Relaxed crystal structures

La3Pd3Cu2 (Cmcm), relaxed in r2SCAN:
{"group": "Cmcm", "cell": {"a": 4.355, "b": 10.923, "c": 15.083}, "sites": [["La", "4c", 0, 0.12, 0.25], ["La", "8f", 0, 0.3938, 0.0977], ["Pd", "4c", 0, 0.8336, 0.25], ["Pd", "8f", 0, 0.1084, 0.0461], ["Cu", "8f", 0, 0.3045, 0.6075]]}

La3Pd3Cu2 (P-62m), relaxed in r2SCAN:
{"group": "P-62m", "cell": {"a": 7.055, "c": 4.091}, "sites": [["La", "3g", 0.3436, 0, 0.5], ["Pd", "3f", 0.7522, 0, 0], ["Cu", "2c", "1/3", "2/3", 0]]}

LaThPd6 (P4/mmm), relaxed in r2SCAN:
{"group": "P4/mmm", "cell": {"a": 4.193, "c": 8.399}, "sites": [["La", "1a", 0, 0, 0], ["Th", "1b", 0, 0, 0.5], ["Pd", "1c", 0.5, 0.5, 0], ["Pd", "1d", 0.5, 0.5, 0.5], ["Pd", "4i", 0, 0.5, 0.2558]]}

La3Pd2Al9 (Imm2), relaxed in r2SCAN:
{"group": "Imm2", "cell": {"a": 4.392, "b": 13.028, "c": 10.115}, "sites": [["La", "2a", 0, 0, 0], ["La", "4d", 0, 0.3148, 0.0096], ["Pd", "4d", 0, 0.337, 0.3613], ["Al", "4d", 0, 0.3424, 0.6155], ["Al", "2b", 0, 0.5, 0.2272], ["Al", "2b", 0, 0.5, 0.7866], ["Al", "2a", 0, 0, 0.5131], ["Al", "4d", 0, 0.1488, 0.2754], ["Al", "4d", 0, 0.1512, 0.7378]]}
